Relaxed surfaces of Ag3Li5Sn4O12 (C2/m)

Miller indices refer to the conventional cell with roughly a = 5.3 Å, b = 9.2 Å, c = 11.2 Å, beta = 90.3°. A slab's termination, or an adsorbate's site, needn't be the most stable one. Unless it was free, the lattice is the bulk crystal's, which may come from another functional.

A (001) slab (6 Ag, 10 Li, 24 O and 8 Sn atoms), relaxed in r2SCAN+rVV10:
48
Lattice="5.3644 0 0 0 9.2502 0 0 0 25.5736" pbc="T T F"
Li 2.414 4.525 7.635
Li 0.024 5.888 7.664
Li 3.602 9.159 7.89
O 4.192 4.63 8.386
O 4.537 7.478 8.423
O 4.478 1.479 8.537
O 1.851 3.019 8.51
O 1.749 6.116 8.504
O 1.798 9.178 8.547
Sn 0.907 1.504 9.483
Sn 3.599 2.997 9.569
Sn 3.532 6.136 9.646
Sn 0.884 7.694 9.573
Li 0.953 4.552 9.979
Li 3.536 0.014 10.311
O 5.343 2.999 10.641
O 2.594 1.599 10.739
O 2.787 4.563 10.726
O 5.325 6.18 10.678
O 2.619 7.594 10.738
O 0.069 9.213 10.694
Ag 0.005 2.986 12.729
Ag 2.654 1.56 12.813
Ag 2.669 4.575 12.8
Ag 0.028 6.185 12.76
Ag 2.677 7.611 12.845
Ag 0.013 9.2 12.774
O 0.063 2.969 14.835
O 0.088 6.224 14.835
O 5.26 9.188 14.848
O 2.722 1.555 14.896
O 2.613 4.588 14.88
O 2.704 7.624 14.933
Li 4.51 4.639 15.263
Li 1.729 9.177 15.594
Sn 4.514 1.51 15.928
Sn 1.798 3.069 16.001
Sn 4.448 7.622 16.004
Sn 1.775 6.129 16.091
O 0.884 4.553 17.027
O 3.568 6.104 17.037
O 0.933 1.491 17.07
O 0.831 7.645 17.063
O 3.855 0.005 17.188
O 3.509 2.853 17.15
Li 4.445 4.534 17.683
Li 2.658 1.263 17.91
Li 0.269 9.15 17.939
